Relaxed structures: amorphous SiO2/HfO2 with an oxide layer of 75% B and 25% Mg

Each slab has the added oxide between SiO2 below and HfO2 above. Learned potentials melted, quenched and relaxed it. DFT then relaxed only its middle, for up to 12 steps.

A slab (B6Hf24Mg2O107Si24), relaxed in r2SCAN:
163
Lattice="10.5 0 0 0 10.5 0 0 0 28" pbc="T T F"
O 7.79 6.24 5.026
O 10.41 6.859 5.016
O 4.939 6.402 5.078
O 6.233 4.165 5.251
O 9.533 4.225 5.356
O 2.525 7.428 5.401
O 0.733 9.463 5.387
O 2.498 0.951 5.566
O 7.831 2.153 5.648
Si 6.339 5.727 5.581
Si 9.263 5.832 5.608
O 10.414 1.648 5.672
Si 0.988 7.881 5.736
O 5.089 1.95 5.81
Si 1.001 0.464 6.014
Si 6.422 2.822 6.118
Si 9.294 2.764 6.082
Si 3.802 6.824 6.193
Si 3.625 1.691 6.477
O 2.949 3.075 6.964
O 3.467 5.588 7.226
O 6.349 5.993 7.188
O 9.305 6.053 7.233
O 4.55 7.909 7.158
O 0.857 7.606 7.339
O 0.977 0.293 7.62
O 1.061 4.887 7.575
O 3.947 0.714 7.711
O 9.174 3.035 7.705
O 6.599 3.22 7.705
O 7.126 8.416 7.663
Si 2.572 4.368 7.838
Si 5.906 7.375 7.893
Si 0.24 6.236 7.969
O 9.079 9.995 8.351
O 6.504 0.295 8.456
Si 7.905 3.385 8.683
Si 7.565 9.588 8.682
Si 4.959 0.541 8.927
Si 0.076 10.39 8.898
O 2.502 4.291 9.487
O 5.709 7.14 9.493
O 8.162 4.757 9.581
O 0.479 6.201 9.576
O 0.699 9.13 9.711
O 4.408 9.731 9.689
O 7.826 2.24 9.83
O 4.812 1.836 9.864
O 0.122 1.125 9.957
O 7.453 8.936 10.196
Si 1.187 4.866 10.26
O 10.415 3.884 10.467
Si 6.373 7.857 10.809
Si 8.999 4.546 10.983
Si 1.125 8.947 11.268
Si 4.076 9.529 11.269
Si 7.718 2.073 11.444
O 2.707 8.692 11.414
Si 4.75 1.849 11.511
Si 0.014 1.107 11.591
O 1.648 5.389 11.773
O 6.967 6.721 11.811
O 5.314 8.626 11.768
O 6.314 1.526 11.921
O 8.047 3.629 11.944
O 0.364 7.716 11.933
O 3.96 0.477 11.963
O 8.928 1.146 11.953
O 4.151 3.188 12.009
O 9.493 5.599 12.137
O 0.622 10.213 12.107
O 0.873 2.219 12.37
Mg 3.588 4.828 12.602
Si 0.426 6.272 12.553
B 6.359 6.251 12.978
O 5.012 6.094 13.114
B 0.612 2.674 13.66
O 9.886 3.178 13.915
O 7.094 5.91 14.085
O 0.741 6.284 14.099
O 6.764 3.024 14.188
Hf 8.294 4.22 14.348
O 3.357 4.754 14.506
O 1.566 2.633 14.606
O 3.869 7.861 15.053
Hf 4.714 6.007 15.298
B 0.309 6.106 15.408
O 9.657 5.374 15.606
O 4.19 2.042 15.899
Hf 2.75 3.49 15.904
Hf 6.275 2.59 16.012
B 4.335 8.425 16.173
O 8.152 3.482 16.327
O 6.597 0.643 16.412
O 5.69 4.546 16.451
O 1.001 6.531 16.46
O 4.01 9.59 16.837
O 3.466 5.332 16.934
O 5.249 7.603 16.891
O 1.147 3.986 17.142
O 0.07 9.22 17.193
Hf 9.564 4.402 17.488
B 6.971 0.025 17.554
Mg 10.016 0.625 17.598
Hf 4.166 1.039 17.729
O 8.237 10.134 17.798
O 1.669 0.944 17.942
O 5.651 2.456 18.11
O 8.571 6.273 18.055
O 9.912 2.496 18.245
O 3.24 2.864 18.168
Hf 1.819 6.119 18.261
Hf 4.874 4.307 18.364
O 5.974 10.316 18.52
B 7.336 6.42 18.646
O 3.017 7.771 18.583
Hf 9.209 8.449 18.621
Hf 1.578 9.35 18.608
Hf 4.914 8.555 18.738
Hf 1.304 2.831 18.882
O 6.959 7.721 18.906
O 0.443 7.549 18.988
O 6.594 5.328 19.059
O 0.246 4.886 19.165
O 3.27 5.122 19.336
O 3.504 10.216 19.254
O 10.319 10.156 19.371
O 1.621 3.725 20.867
O 5.119 3.723 20.867
O 8.619 3.724 20.868
O 1.617 8.974 20.868
O 5.12 8.974 20.87
O 8.619 8.974 20.87
O 1.621 0.999 21.063
O 5.122 0.998 21.063
O 8.619 0.998 21.068
O 1.623 6.249 21.06
O 5.119 6.249 21.064
O 8.62 6.247 21.067
Hf 3.37 5.135 21.352
Hf 6.869 5.136 21.352
Hf 10.371 5.135 21.351
Hf 3.37 10.386 21.352
Hf 6.87 10.385 21.357
Hf 10.37 10.385 21.355
Hf 1.621 2.471 22.45
Hf 5.121 2.47 22.45
Hf 8.62 2.47 22.452
Hf 1.622 7.719 22.45
Hf 5.12 7.72 22.453
Hf 8.621 7.72 22.453
O 3.37 3.763 22.823
O 6.866 3.762 22.823
O 10.371 3.761 22.821
O 3.366 9.013 22.822
O 6.87 9.012 22.828
O 10.37 9.01 22.825
O 3.372 1.323 22.877
O 6.869 1.323 22.881
O 10.371 1.322 22.877
O 3.371 6.572 22.879
O 6.869 6.573 22.877
O 10.373 6.57 22.876

A slab (B6Hf24Mg2O107Si24), relaxed in r2SCAN:
163
Lattice="10.5 0 0 0 10.5 0 0 0 28" pbc="T T F"
O 8.519 3.264 5.13
O 7.074 5.351 5.059
O 4.987 6.878 5.219
O 9.658 9.838 5.251
O 0.181 1.954 5.399
O 0.359 4.674 5.411
O 10.15 7.222 5.422
O 5.812 2.971 5.498
O 3.707 4.437 5.534
O 2.232 6.563 5.489
O 7.643 7.976 5.5
Si 7.146 3.866 5.728
Si 6.57 6.749 5.71
Si 9.993 3.36 5.822
Si 3.713 6.039 5.882
Si 9.18 8.419 5.927
Si 0.732 6.16 5.991
Si 0.029 0.477 6.05
O 3.584 1.677 6.143
Si 4.358 3.107 6.231
O 1.559 10.446 6.259
Si 2.772 0.63 7.101
O 6.54 6.491 7.298
O 9.819 3.483 7.433
O 7.267 3.893 7.353
O 9.779 0.637 7.495
O 3.912 6.239 7.486
O 9.44 8.628 7.546
O 0.684 6.24 7.621
O 3.672 9.899 7.703
O 4.418 3.445 7.802
O 2.139 1.494 8.329
Si 8.556 4.02 8.307
Si 5.299 6.483 8.31
O 8.817 5.601 8.63
Si 9.726 9.904 8.571
O 5.002 7.917 8.933
Si 10.363 6.097 8.965
Si 4.585 9.447 9.004
O 6.028 10.196 9.135
Si 4.513 3.908 9.339
O 5.272 5.348 9.443
O 0.558 10.258 9.48
O 8.525 10.005 9.597
Si 1.393 1.136 9.736
O 8.086 3.313 9.732
O 0.052 7.565 9.665
O 5.68 2.929 9.908
O 0.656 5.061 9.91
O 0.655 2.528 10.084
O 3.065 3.858 10.107
Si 7.109 9.72 10.267
B 6.938 3.003 10.403
O 3.943 9.651 10.488
Si 1.471 3.853 10.6
O 6.996 8.189 10.785
O 2.374 1.007 11.031
O 9.022 6.502 11.293
Si 10.294 7.496 11.255
O 6.958 0.2 11.556
Si 3.654 0.253 11.645
B 6.241 1.324 11.825
O 6.998 2.563 11.77
Si 7.554 7.024 11.798
O 4.891 1.299 11.925
O 9.821 8.903 11.899
O 1.117 6.997 12.034
O 6.711 5.744 12.117
O 1.304 3.939 12.209
Mg 7.612 4.277 13.029
B 9.002 8.932 13.011
O 3.345 10.139 13.101
O 8.053 7.89 13.173
O 10.129 2.222 13.419
Si 0.216 3.746 13.431
O 9.482 4.788 13.404
B 1.325 7.297 13.354
O 2.576 7.712 13.735
O 9.166 9.914 13.881
O 0.295 7.298 14.248
Si 2.938 9.181 14.325
O 6.949 0.949 14.475
Mg 8.926 6.467 14.541
Hf 8.986 1.21 14.665
O 7.241 5.213 14.783
O 1.01 3.973 14.861
O 4.624 4.261 15.107
O 5.24 6.91 15.075
O 1.653 9.705 15.168
Si 5.733 5.38 15.33
O 8.381 2.951 15.448
O 4.148 8.979 15.406
B 6.293 0.853 15.638
O 8.961 8.129 15.797
B 4.668 7.82 15.914
Hf 0.544 8.322 16.095
O 5.466 1.777 16.22
O 1.449 6.613 16.514
O 9.435 0.505 16.601
O 6.565 10.36 16.605
Hf 3.922 3.129 16.706
Hf 0.805 4.614 16.672
O 9.422 5.633 16.69
O 2.664 1.585 16.855
Hf 8.038 4.099 16.91
O 6.16 5.141 16.95
Hf 8.226 9.337 17.165
O 4.636 7.524 17.265
O 2.666 4.597 17.353
O 10.106 3.281 17.654
O 2.195 8.674 17.789
O 10.057 8.501 17.974
Hf 2.529 0.131 18.145
O 7.659 2.566 18.171
Hf 5.998 1.336 18.338
Hf 2.588 6.675 18.273
O 7.503 7.841 18.269
Hf 9.511 1.537 18.423
O 4.838 2.912 18.393
Hf 6.011 6.489 18.465
Hf 9.396 6.722 18.503
O 4.384 0.105 18.893
O 7.91 0.152 18.894
O 0.712 0.468 18.907
O 7.81 5.39 18.901
O 0.742 5.796 18.856
O 4.242 5.758 19.022
O 2.527 1.47 20.563
O 6.033 1.466 20.562
O 9.53 1.469 20.566
O 2.527 6.721 20.564
O 6.032 6.717 20.56
O 9.533 6.718 20.56
O 2.531 4.191 20.759
O 6.031 4.189 20.753
O 9.531 4.19 20.762
O 2.53 9.442 20.762
O 6.032 9.439 20.756
O 9.53 9.441 20.756
Hf 0.779 0.056 21.048
Hf 4.281 0.054 21.045
Hf 7.781 0.056 21.047
Hf 0.781 5.306 21.048
Hf 4.281 5.305 21.044
Hf 7.781 5.304 21.043
Hf 2.531 2.718 22.148
Hf 6.03 2.719 22.146
Hf 2.53 7.969 22.15
Hf 6.031 7.967 22.146
Hf 9.53 7.968 22.146
Hf 9.53 2.718 22.152
O 0.78 1.424 22.523
O 4.28 1.422 22.517
O 7.781 1.424 22.522
O 0.778 6.673 22.523
O 4.282 6.671 22.518
O 7.782 6.673 22.516
O 0.781 3.866 22.576
O 4.282 3.864 22.571
O 7.777 3.866 22.573
O 0.778 9.116 22.574
O 4.281 9.113 22.572
O 7.779 9.115 22.573

A slab (B6Hf24Mg2O107Si24), relaxed in r2SCAN:
163
Lattice="10.5 0 0 0 10.5 0 0 0 29" pbc="T T F"
O 1.726 0.815 5.492
O 8.563 4.352 5.545
O 8.873 7.211 5.625
O 9.904 9.843 5.613
O 4.494 1.259 5.691
O 7.326 1.817 5.816
O 9.898 2.016 5.85
O 2.766 3.223 5.873
O 5.592 3.574 6.097
Si 0.227 0.651 6.154
Si 2.967 1.622 6.184
Si 8.563 2.838 6.231
Si 8.208 5.837 6.201
O 6.58 5.995 6.154
Si 5.797 2.002 6.359
O 1.761 5.754 6.378
Si 9.53 8.482 6.441
Si 2.728 4.519 6.827
Si 5.654 4.928 6.962
O 0.451 7.987 6.995
O 4.114 5.325 7.088
Si 1.43 6.865 7.529
O 8.553 8.902 7.654
O 0.432 0.506 7.77
O 2.876 1.287 7.778
O 8.455 3.114 7.845
O 8.64 5.703 7.772
O 5.712 1.647 7.929
O 2.188 3.916 8.242
O 2.737 7.598 8.159
O 6.353 4.644 8.409
Si 7.969 4.474 8.619
Si 1.719 0.686 8.753
O 0.811 6.047 8.781
O 6.681 10.021 9.072
Si 8.082 9.222 9.151
O 1.935 9.688 9.235
Si 6.049 0.991 9.373
Si 1.703 4.848 9.473
Si 2.669 8.341 9.555
O 4.627 0.784 10.123
O 7.676 7.921 10.065
O 4.202 8.471 10.062
O 9.175 10.046 10.079
O 1.981 1.384 10.222
O 8.019 4.285 10.192
O 2.997 5.421 10.321
O 7.033 1.876 10.357
O 0.768 4.077 10.531
O 1.835 7.608 10.745
Si 3.345 1.021 11.075
Si 7.027 3.348 11.123
O 5.432 3.577 11.339
Si 2.611 6.429 11.561
Si 7.341 8.017 11.665
Si 4.362 8.678 11.656
Si 9.549 10.016 11.688
O 3.576 2.264 12.037
O 9.686 5.528 12.029
O 5.917 8.781 12.009
O 0.52 9.505 12.017
O 3.363 10.027 11.96
Si 0.477 4.582 12.053
O 7.278 6.516 12.245
O 9.459 1.004 12.43
B 4.799 2.849 12.377
O 3.723 7.329 12.372
O 8.446 8.997 12.351
O 7.72 3.806 12.537
O 1.72 5.526 12.557
Si 8.271 5.338 12.796
O 0.258 3.308 13.002
Si 10.45 1.808 13.45
O 5.301 2.673 13.57
Hf 1.647 9.598 13.644
O 1.304 1.032 13.745
O 8.529 5.577 14.342
O 0.846 7.907 14.536
O 3.422 9.549 14.578
O 9.749 1.929 14.965
O 10.205 9.825 15.062
Mg 5.464 1.816 15.193
B 10.368 8.448 15.242
B 4.194 9.619 15.661
O 7.392 1.386 16.127
B 10.019 2.744 16.076
O 10.246 4.032 16.11
O 4.566 0.361 16.186
Hf 9.202 5.771 16.158
O 9.524 7.852 16.162
O 4.653 8.477 16.271
Hf 9.152 0.222 16.538
O 5.882 3.157 16.601
B 6.999 2.444 16.903
O 7.568 5.747 17.007
O 9.956 1.972 17.258
Mg 5.859 5.07 17.28
B 5.017 8.218 17.538
O 7.872 9.655 17.724
O 3.071 2.358 17.94
O 5.11 6.905 17.92
O 2.542 9.804 18.018
O 10.328 9.841 17.987
O 7.661 2.771 18.076
O 9.997 6.221 18.147
Hf 3.979 0.616 18.169
O 2.39 6.102 18.28
Hf 9.309 8.112 18.402
O 5.26 9.221 18.468
O 5.363 4.574 19.183
O 5.654 1.182 19.284
Hf 9.414 2.564 19.276
O 0.395 3.949 19.351
Hf 0.939 5.989 19.517
Hf 3.97 6.207 19.454
Hf 1.319 9.865 19.509
Hf 6.914 9.935 19.496
O 0.476 1.298 19.643
Hf 2.037 2.705 19.555
Hf 6.417 3.046 19.72
O 0.362 8.017 19.722
O 8.027 8.256 19.945
O 2.94 0.854 20.085
O 8.177 1.021 20.055
O 8.191 4.008 20.114
O 2.86 4.511 20.15
O 3.128 7.848 20.151
O 1.608 2.683 21.708
O 6.858 2.683 21.714
O 1.606 6.184 21.709
O 6.856 6.186 21.714
O 1.606 9.683 21.709
O 6.855 9.684 21.715
O 4.137 2.684 21.907
O 9.385 2.685 21.911
O 4.135 6.184 21.908
O 9.383 6.187 21.912
O 4.134 9.684 21.908
O 9.383 9.685 21.912
Hf 3.023 0.934 22.192
Hf 8.272 0.935 22.2
Hf 3.024 4.432 22.192
Hf 8.274 4.435 22.198
Hf 3.022 7.933 22.192
Hf 8.27 7.935 22.201
Hf 0.361 2.684 23.296
Hf 5.609 2.683 23.298
Hf 0.359 6.184 23.295
Hf 5.606 6.183 23.298
Hf 0.359 9.684 23.296
Hf 5.606 9.683 23.299
O 1.654 0.935 23.663
O 4.461 0.935 23.721
O 6.903 0.933 23.671
O 9.714 0.935 23.724
O 1.655 4.432 23.663
O 4.462 4.434 23.722
O 6.903 4.433 23.668
O 9.715 4.436 23.723
O 1.654 7.934 23.666
O 4.461 7.934 23.72
O 6.902 7.934 23.673
O 9.714 7.936 23.724

A slab (B6Hf24Mg2O107Si24), relaxed in r2SCAN:
163
Lattice="10.5 0 0 0 10.5 0 0 0 28" pbc="T T F"
O 9.453 1.031 5.105
O 2.692 1.472 5.117
O 0.976 9.902 5.097
O 3.265 4.152 5.339
O 9.105 8.671 5.303
O 3.424 9.337 5.29
O 4.354 6.725 5.363
O 8.498 3.562 5.486
Si 9.963 10.041 5.616
O 0.69 3.065 5.735
Si 2.359 10.477 5.712
O 5.934 4.643 5.774
O 8.193 6.123 5.83
Si 9.647 2.476 5.899
Si 2.338 2.895 5.867
Si 4.397 5.188 5.978
Si 4.208 8.184 6.11
Si 7.524 4.675 6.215
Si 8.807 7.499 6.436
O 5.645 8.907 6.388
O 9.979 10.101 7.238
O 2.252 0.192 7.344
O 10.143 7.243 7.3
O 2.799 2.696 7.424
O 9.347 2.107 7.463
O 3.961 5.355 7.546
O 3.351 7.867 7.463
O 7.769 8.031 7.543
O 7.481 0.161 7.59
Si 6.704 9.219 7.573
O 7.533 4.379 7.801
Si 9.003 0.622 8.02
Si 2.952 1.328 8.288
Si 3.072 6.487 8.298
O 1.5 6.109 8.431
O 4.458 0.77 8.552
Si 10.48 6.651 8.742
O 6.024 9.342 9.066
Si 7.834 4.829 9.318
O 9.255 5.671 9.255
O 9.397 0.434 9.559
O 2.071 1.593 9.614
Si 5.549 0.281 9.673
O 6.64 1.492 9.71
O 3.941 6.703 9.687
O 6.414 5.492 9.841
O 0.067 7.863 9.792
O 8.141 3.54 10.254
Si 4.931 5.697 10.515
O 3.878 4.404 10.636
Si 7.326 2.305 10.926
O 5.184 0.143 11.247
Si 9.518 0.386 11.156
Si 1.868 1.574 11.193
O 1.342 5.374 11.356
Si 0.063 8.037 11.398
O 0.316 1.289 11.646
O 8.318 1.281 11.717
Si 2.677 4.504 11.735
O 9.661 9.375 11.714
O 2.718 0.442 11.866
O 1.558 8.278 11.893
O 6.284 2.85 12.011
O 2.106 2.984 11.954
B 0.182 5.473 12.132
O 5.231 6.092 12.07
O 9.967 6.675 12.078
O 3.85 8.648 12.199
Si 4.098 10.235 12.383
B 2.618 8.305 12.76
O 10.242 4.471 12.912
O 3.296 5.144 13.086
B 4.564 5.701 13.218
Mg 0.264 2.627 13.361
Si 6.366 2.888 13.643
O 4.107 0.183 13.958
O 7.165 4.253 14.05
O 2.518 8.152 14.081
O 7.265 1.678 14.178
O 4.867 2.891 14.185
O 7.562 9.195 14.193
Mg 9.162 5.218 14.394
O 5.099 5.812 14.459
O 7.755 6.543 14.727
O 1.607 2.587 14.777
O 9.473 2.324 14.859
Si 6.595 5.484 15.049
O 10.405 6.702 14.963
B 8.256 1.691 15.13
Hf 9.176 8.313 15.073
O 5.431 8.547 15.119
Hf 3.412 2.017 15.195
B 6.75 8.799 15.202
O 10.436 9.81 15.242
Hf 3.614 9.069 15.471
O 2.977 0.321 16.244
O 8.002 1.155 16.338
O 9.449 4.664 16.323
O 7.469 8.529 16.412
Hf 0.201 2.977 16.487
O 6.659 4.912 16.548
O 1.498 4.578 16.74
O 2.119 8.152 16.716
Hf 0.251 6.206 16.92
O 3.55 2.852 17.01
O 9.854 8.072 17.055
O 0.864 1.259 17.236
Hf 0.504 9.79 17.154
O 4.647 8.928 17.613
O 9.361 2.878 18.075
Hf 7.93 4.634 18.117
O 4.105 6.084 18.065
B 5.357 10.003 18.149
O 4.767 0.701 18.215
Hf 2.89 4.545 18.199
Hf 2.8 1.198 18.257
Hf 8.171 1.286 18.309
Hf 8.152 8.019 18.303
O 9.312 6.181 18.361
Hf 3.167 7.759 18.398
O 9.344 10.077 18.359
O 1.609 6.318 18.704
O 6.655 9.824 18.698
O 6.923 2.901 18.787
O 6.934 6.452 18.798
O 1.925 9.83 18.75
O 1.845 2.904 18.891
O 2.862 1.128 20.43
O 8.112 1.127 20.432
O 2.861 4.621 20.428
O 8.111 4.624 20.433
O 2.86 8.127 20.425
O 8.109 8.125 20.431
O 0.334 1.13 20.626
O 5.583 1.123 20.62
O 0.332 4.625 20.624
O 5.583 4.619 20.625
O 0.332 8.127 20.626
O 5.582 8.121 20.622
Hf 1.451 2.878 20.914
Hf 6.701 2.872 20.913
Hf 1.446 6.375 20.91
Hf 6.697 6.371 20.913
Hf 1.448 9.878 20.912
Hf 6.699 9.873 20.913
Hf 4.116 1.121 22.014
Hf 9.364 1.127 22.017
Hf 4.112 4.619 22.014
Hf 9.364 4.624 22.017
Hf 4.11 8.121 22.011
Hf 9.361 8.124 22.016
O 0.012 2.878 22.443
O 2.82 2.876 22.389
O 5.263 2.868 22.439
O 8.07 2.875 22.39
O 0.008 6.374 22.439
O 2.816 6.376 22.381
O 5.257 6.37 22.437
O 8.066 6.378 22.388
O 0.009 9.877 22.438
O 2.818 9.873 22.385
O 5.26 9.871 22.435
O 8.067 9.875 22.388

A slab (B6Hf24Mg2O107Si24), relaxed in r2SCAN:
163
Lattice="10.5 0 0 0 10.5 0 0 0 29" pbc="T T F"
O 9.097 1.572 5.484
O 8.231 4.339 5.572
O 7.171 6.848 5.574
O 8.261 9.441 5.629
O 0.413 10.182 5.873
Si 9.341 0.075 6.135
O 5.529 4.785 6.244
O 3.192 10.084 6.225
Si 8.939 3.014 6.275
Si 7.1 5.345 6.254
Si 7.196 8.347 6.261
O 5.653 8.899 6.279
O 5.599 0.946 6.458
O 2.897 3.779 6.697
O 10.487 3.394 6.786
Si 4.717 10.113 6.845
Si 1.708 10.411 6.856
O 1.726 1.472 7.295
O 7.702 2.66 7.299
Si 4.393 4.19 7.302
Si 1.526 3.075 7.36
Si 6.295 1.896 7.596
O 9.164 0.213 7.752
O 7.541 5.536 7.814
O 7.702 8.119 7.791
O 5.116 2.912 7.998
O 1.435 9.415 8.113
O 4.138 5.215 8.535
O 4.487 10.1 8.454
O 6.744 0.899 8.788
Si 7.386 6.855 8.757
O 1.603 3.578 8.893
Si 8.28 0.438 9.073
O 2.711 7.402 9.222
O 5.848 6.997 9.256
Si 1.846 8.753 9.53
Si 3.429 6.043 9.805
O 9.128 1.589 9.864
O 8.139 9.634 10.039
Si 4.208 10.234 10.01
O 8.203 6.399 10.1
O 2.661 9.932 10.282
Si 1.607 3.768 10.456
O 4.624 1.152 10.591
O 2.307 5.206 10.636
O 0.656 8.447 10.587
O 8.172 3.834 10.784
Si 5.565 7.617 10.765
O 5.02 9.113 10.78
O 2.453 2.563 11.043
Si 9.294 2.692 11.035
O 0.142 3.57 11.043
O 4.377 6.553 11.078
Si 8.076 5.349 11.369
Si 3.888 2.174 11.575
O 4.838 3.469 11.6
Si 7.871 9.294 11.611
O 6.892 7.953 11.706
O 6.669 5.231 12.236
Si 0.377 8.664 12.179
O 7.261 0.101 12.348
O 9.295 9.012 12.323
O 9.219 5.715 12.409
O 9.198 1.905 12.454
Si 5.899 3.881 12.737
O 1.384 9.774 12.832
O 3.492 1.481 12.977
O 6.86 2.644 13.088
O 0.631 7.34 13.055
Si 7.853 1.375 13.201
Si 10.058 6.276 13.683
B 3.917 0.655 13.947
B 1.517 10.464 13.999
O 4.98 4.027 14.051
O 5.186 0.528 14.299
O 0.293 5.143 14.479
O 0.536 0.579 14.627
O 8.985 7.103 14.624
O 2.864 10.459 14.631
O 8.02 0.907 14.753
O 7.351 8.713 15.081
B 8.689 8.314 15.188
B 4.727 4.495 15.282
Mg 6.03 7.412 15.545
O 4.976 5.823 15.55
Hf 6.426 10.447 15.737
O 9.53 9.084 15.903
Mg 1.027 4.912 16.133
O 4.926 8.958 16.089
Hf 9.986 0.498 16.319
O 4.232 3.751 16.328
O 9.774 2.477 16.478
Hf 3.409 10.012 16.791
O 2.613 5.879 16.948
O 4.842 0.928 16.959
O 1.48 0.303 17.084
O 0.464 6.804 17.233
B 1.838 6.963 17.164
O 7.509 0.342 17.401
O 6.53 6.903 17.367
O 2.375 8.184 17.481
B 9.938 3.168 17.613
Hf 4.814 5.649 17.631
O 0.623 3.915 17.739
O 6.247 4.115 17.745
Hf 4.788 2.61 18.093
O 9.905 0.455 18.542
O 9.01 3.2 18.605
O 2.905 2.103 18.668
O 3.857 4.374 18.924
O 4.463 7.222 18.872
O 3.329 9.988 18.925
Hf 10.158 7.212 19.03
O 8.683 8.636 19.023
Hf 1.419 0.572 19.088
Hf 8.014 0.054 19.229
O 8.63 6.005 19.184
Hf 6.93 7.46 19.191
Hf 1.96 3.911 19.286
Hf 7.461 4.123 19.315
Hf 2.951 8.181 19.51
O 6.226 2.348 19.657
O 1.092 5.902 19.786
O 0.942 8.999 19.754
O 6.348 9.332 19.78
O 0.813 2.331 19.901
O 6.178 5.689 19.865
O 2.207 0.512 21.43
O 7.459 0.519 21.437
O 2.209 4.016 21.431
O 7.46 4.01 21.436
O 2.209 7.514 21.435
O 7.458 7.514 21.436
O 4.931 0.515 21.626
O 10.18 0.513 21.625
O 4.932 4.013 21.629
O 10.182 4.015 21.628
O 4.933 7.513 21.63
O 10.18 7.514 21.629
Hf 0.796 2.264 21.912
Hf 6.049 2.264 21.922
Hf 0.797 5.765 21.917
Hf 6.046 5.763 21.919
Hf 0.796 9.264 21.916
Hf 6.046 9.265 21.917
Hf 3.46 0.512 23.015
Hf 8.712 0.513 23.02
Hf 3.459 4.012 23.018
Hf 8.712 4.013 23.021
Hf 3.461 7.512 23.019
Hf 8.711 7.513 23.02
O 2.166 2.265 23.385
O 4.607 2.261 23.444
O 7.417 2.267 23.399
O 9.86 2.263 23.441
O 2.166 5.764 23.392
O 4.607 5.762 23.444
O 7.417 5.765 23.392
O 9.858 5.764 23.443
O 2.166 9.268 23.39
O 4.607 9.263 23.441
O 7.416 9.267 23.39
O 9.858 9.264 23.443

A slab (B6Hf24Mg2O107Si24), relaxed in r2SCAN:
163
Lattice="10.5 0 0 0 10.5 0 0 0 29" pbc="T T F"
O 8.393 4.509 5.401
O 8.244 7.063 5.39
O 7.973 9.884 5.475
O 0.347 5.81 5.612
O 7.394 2.097 5.743
O 5.726 4.216 5.875
O 3.001 4.612 5.904
Si 9.213 5.822 5.927
O 9.852 1.128 6.079
Si 7.237 3.66 6.179
Si 8.273 8.459 6.232
Si 8.248 0.815 6.251
O 0.649 3.451 6.322
Si 1.443 4.853 6.415
O 4.195 2.248 6.512
Si 4.308 3.884 6.599
O 9.821 8.393 6.669
Si 0.405 1.994 6.959
O 1.873 1.411 7.21
O 1.326 9.439 7.479
Si 3.43 1.327 7.599
O 9.158 5.789 7.554
O 7.431 8.527 7.647
O 3.8 10.243 7.704
O 7.784 0.582 7.805
O 7.485 3.846 7.792
O 1.698 5.361 7.946
Si 0.031 8.687 8.071
O 4.382 4.26 8.203
O 3.086 7.684 8.266
Si 2.68 9.255 8.326
O 10.147 2.132 8.354
Si 8.338 4.94 8.65
Si 7.905 9.722 8.686
Si 1.965 6.646 8.885
O 0.535 7.417 8.942
O 9.495 9.501 9.015
O 3.798 1.893 9.071
Si 4.266 3.369 9.564
O 9.153 3.992 9.722
O 7.51 5.866 9.676
Si 9.829 2.51 9.871
O 2.523 9.73 9.889
O 7.162 9.956 10.097
O 5.726 3.221 10.26
O 2.44 6.374 10.347
O 9.008 1.264 10.534
O 3.3 3.99 10.71
O 0.626 2.653 10.808
Si 7.099 5.854 11.239
Si 7.883 0.369 11.261
O 5.563 6.262 11.261
O 4.232 8.444 11.432
Si 3.149 9.642 11.385
Si 2.578 5.241 11.468
Si 6.266 3.003 11.758
O 3.885 0.543 11.855
O 6.963 1.54 11.903
O 1.102 4.916 12.022
O 7.981 6.932 12.048
O 7.182 4.362 12.051
Si 0.574 3.384 12.279
Si 4.612 7.113 12.259
O 2.012 9.289 12.448
O 8.148 9.768 12.467
O 3.415 6.045 12.607
O 5.055 2.776 12.834
O 9.688 3.24 12.986
Si 8.505 8.168 12.991
O 1.904 2.783 13.074
O 10.079 8.054 13.071
Si 4.489 1.282 13.166
O 5.317 7.545 13.609
B 1.988 1.76 13.931
Mg 8.537 4.393 13.964
O 5.442 0.336 14.073
Hf 1.241 8.503 14.054
O 0.909 1.058 14.326
O 3.283 1.397 14.321
O 7.721 8.157 14.411
Mg 7.193 10.077 14.648
O 9.677 5.669 14.82
O 6.845 5.2 14.996
O 1.788 6.858 15.201
O 2.557 9.443 15.227
O 10.437 9.623 15.294
B 0.499 0.376 15.428
O 7.52 2.991 15.353
Hf 6.047 7.084 15.393
B 6.699 4.05 15.741
Hf 4.195 10.225 15.725
O 4.165 6.536 15.778
O 8.197 0.661 15.871
B 2.864 6.489 16.068
O 5.927 9.157 16.078
B 8.133 1.977 16.19
Hf 0.127 6.084 16.337
O 0.491 0.896 16.682
O 5.841 3.998 16.775
O 0.329 4.236 16.935
O 9.285 7.457 17.087
O 4.323 0.991 17.189
O 2.326 5.974 17.234
O 8.726 2.451 17.295
Hf 9.714 9.691 17.403
O 3.787 8.796 17.515
O 6.378 6.957 17.622
Hf 0.119 2.595 17.892
O 0.823 8.67 17.917
Hf 5.752 9.015 18.22
O 7.795 9.238 18.201
Hf 5.826 4.854 18.545
O 7.846 5.02 18.692
Hf 8.173 7.222 18.744
O 2.123 3.05 18.757
Hf 3.556 1.546 18.957
Hf 2.456 8.719 18.989
O 9.95 0.301 19.062
Hf 2.496 5.218 19.142
O 4.326 6.101 19.059
O 2.231 0.128 19.214
O 4.855 3.239 19.306
O 9.919 3.626 19.43
O 9.669 6.056 19.542
B 8.991 4.755 19.569
O 5.002 10.145 19.64
O 1.68 6.899 19.852
O 6.664 7.533 20.274
O 9.073 8.42 20.543
O 8.518 4.456 20.888
O 3.428 4.885 20.945
Hf 9.853 10.415 21.019
O 3.445 1.505 21.105
O 6.059 1.503 21.054
O 8.766 1.607 21.083
O 5.956 4.95 21.064
O 3.495 8.355 21.069
O 0.674 4.978 21.288
Hf 0.004 6.974 21.271
Hf 4.936 3.231 21.441
Hf 10.103 3.176 21.548
Hf 5.042 6.765 21.471
O 0.746 1.319 21.612
O 0.767 8.922 21.818
Hf 4.842 10.444 21.784
Hf 7.617 8.186 22.142
O 5.641 8.713 22.273
Hf 7.528 4.878 22.466
O 8.92 6.611 22.478
Hf 7.396 1.565 22.619
Hf 2.222 4.98 22.59
O 8.356 10.086 22.581
Hf 2.462 8.327 22.727
Hf 2.321 1.701 22.752
O 6.289 3.317 22.949
O 3.568 3.301 22.981
O 3.647 6.593 22.99
O 6.49 6.552 22.968
O 1.192 6.736 23.032
O 8.764 3.235 23.1
O 1.091 3.31 23.153
O 3.023 10.282 23.176
O 5.779 0.622 23.358
